Relaxed crystal structures

Hf5B2 (I4/mmm), relaxed in r2SCAN:
{"group": "I4/mmm", "cell": {"a": 3.357, "c": 22.49}, "sites": [["Hf", "2a", 0, 0, 0], ["Hf", "4e", 0, 0, 0.1974], ["Hf", "4e", 0, 0, 0.4089], ["B", "4e", 0, 0, 0.3062]]}

Hf5B2 (P-6m2), relaxed in r2SCAN:
{"group": "P-6m2", "cell": {"a": 3.17, "c": 13.716}, "sites": [["B", "1c", "1/3", "2/3", 0], ["B", "1e", "2/3", "1/3", 0], ["Hf", "2g", 0, 0, 0.1248], ["Hf", "2h", "1/3", "2/3", 0.3163], ["Hf", "1b", 0, 0, 0.5]]}

Hf5B2 (Cmmm), relaxed in r2SCAN:
{"group": "Cmmm", "cell": {"a": 3.195, "b": 22.077, "c": 3.392}, "sites": [["Hf", "2a", 0, 0, 0], ["Hf", "4j", 0, 0.4048, 0.5], ["Hf", "4i", 0, 0.1891, 0], ["B", "4j", 0, 0.2711, 0.5]]}

Hf5B2 (C2/c), relaxed in r2SCAN:
{"group": "C2/c", "cell": {"a": 13.909, "b": 5.491, "c": 6.381, "beta": 96.91}, "sites": [["Hf", "8f", 0.0951, 0.085, 0.4169], ["Hf", "8f", 0.2194, 0.5917, 0.3166], ["Hf", "4e", 0, 0.5925, 0.25], ["B", "8f", 0.1069, 0.3159, 0.086]]}

Hf5B2 (P-6m2), relaxed in r2SCAN:
{"group": "P-6m2", "cell": {"a": 3.169, "c": 149.869}, "sites": [["B", "1c", "1/3", "2/3", 0], ["B", "1e", "2/3", "1/3", 0], ["B", "2h", "1/3", "2/3", 0.0231], ["B", "2i", "2/3", "1/3", 0.0231], ["B", "2h", "1/3", "2/3", 0.0462], ["B", "2i", "2/3", "1/3", 0.0462], ["B", "2h", "1/3", "2/3", 0.0693], ["B", "2i", "2/3", "1/3", 0.0693], ["B", "2h", "1/3", "2/3", 0.0924], ["B", "2i", "2/3", "1/3", 0.0924], ["B", "2h", "1/3", "2/3", 0.1156], ["B", "2i", "2/3", "1/3", 0.1156], ["Hf", "2g", 0, 0, 0.0116], ["Hf", "2g", 0, 0, 0.0347], ["Hf", "2g", 0, 0, 0.0578], ["Hf", "2g", 0, 0, 0.0808], ["Hf", "2g", 0, 0, 0.104], ["Hf", "2g", 0, 0, 0.1269], ["Hf", "2h", "1/3", "2/3", 0.1444], ["Hf", "2g", 0, 0, 0.1612], ["Hf", "2h", "1/3", "2/3", 0.1782], ["Hf", "2g", 0, 0, 0.1951], ["Hf", "2h", "1/3", "2/3", 0.2121], ["Hf", "2g", 0, 0, 0.229], ["Hf", "2h", "1/3", "2/3", 0.2459], ["Hf", "2g", 0, 0, 0.2629], ["Hf", "2h", "1/3", "2/3", 0.2798], ["Hf", "2g", 0, 0, 0.2967], ["Hf", "2h", "1/3", "2/3", 0.3137], ["Hf", "2g", 0, 0, 0.3306], ["Hf", "2h", "1/3", "2/3", 0.3476], ["Hf", "2g", 0, 0, 0.3645], ["Hf", "2h", "1/3", "2/3", 0.3814], ["Hf", "2g", 0, 0, 0.3984], ["Hf", "2h", "1/3", "2/3", 0.4153], ["Hf", "2g", 0, 0, 0.4323], ["Hf", "2h", "1/3", "2/3", 0.4492], ["Hf", "2g", 0, 0, 0.4661], ["Hf", "2h", "1/3", "2/3", 0.4831], ["Hf", "1b", 0, 0, 0.5]]}

Hf5B2 (C2/m), relaxed in r2SCAN:
{"group": "C2/m", "cell": {"a": 30.115, "b": 3.216, "c": 4.99, "beta": 99.28}, "sites": [["Hf", "4i", 0.0322, 0, 0.2853], ["Hf", "4i", 0.5637, 0, 0.8187], ["Hf", "4i", 0.1405, 0, 0.1379], ["Hf", "4i", 0.6721, 0, 0.6705], ["Hf", "4i", 0.7351, 0, 0.2335], ["B", "4i", 0.1088, 0, 0.5749], ["B", "4i", 0.5954, 0, 0.3821]]}

Hf5B2 (Cmc21), relaxed in r2SCAN:
{"group": "Cmc2_1", "cell": {"a": 3.212, "b": 29.683, "c": 4.984}, "sites": [["Hf", "4a", 0, 0.0309, 0], ["Hf", "4a", 0, 0.1569, 0.4962], ["Hf", "4a", 0, 0.2657, 0.7469], ["Hf", "4a", 0, 0.3749, 0.4967], ["Hf", "4a", 0, 0.4382, 0.9995], ["B", "4a", 0, 0.1887, 0.9642], ["B", "4a", 0, 0.2984, 0.2824]]}
